Relaxed point defects in GdGaO3 (Pnma)

Each is one defect in a periodic cell, named by the atoms that it adds and removes. Nearby atoms may have rearranged, and its site needn't be the most stable one. Unless it was free, the lattice is the bulk crystal's, which may come from another functional.

One interstitial H atom (Ga8Gd8HO24, net moment 1 μB), relaxed in r2SCAN with the lattice free:
41
Lattice="-5.5395 0 5.3032 0.0219 7.628 5.326 -11.1667 -15.2561 -10.6977" pbc="T T T"
O -12.294 -14.877 -9.102
O -10.053 -11.097 -6.952
Gd -8.715 -9.568 -5.45
Ga -11.164 -7.666 -5.363
Ga -5.628 -7.653 -5.349
O -10.987 -9.568 -4.841
O -15.055 -11.837 -4.313
O -9.504 -7.259 -4.287
O -13.647 -9.568 -3.229
Gd -10.817 -5.736 -2.788
Ga -13.912 -7.624 -2.706
Ga -8.35 -3.883 -2.683
Gd -11.434 -9.568 -2.6
O -8.538 -5.766 -2.179
O -4.471 -3.479 -1.603
O -12.832 -8.011 -1.122
O -7.27 -3.496 -1.1
O -11.309 -5.754 -0.556
Gd -3.193 -1.94 -0.105
Gd -13.59 -5.743 0.028
Ga -11.142 -3.842 -0.037
O -5.549 -1.94 0.383
O -9.482 -4.248 1.039
O -3.91 0.329 1.058
O -12.251 -4.259 1.55
O -6.699 0.342 1.579
O -8.255 -1.94 2.119
Ga -8.362 -0.029 2.629
Gd -5.234 1.856 2.56
Gd -5.963 -1.94 2.732
Ga -2.801 3.778 2.652
O -2.954 1.887 3.17
O -10.011 -0.401 3.7
O -7.243 -0.422 4.244
O -1.682 4.17 4.267
O -5.726 1.874 4.793
Ga -5.584 3.773 5.303
Gd -8.007 1.863 5.377
O -6.677 3.407 6.905
H -3.978 5.688 7.341
O -4.426 7.217 9.048
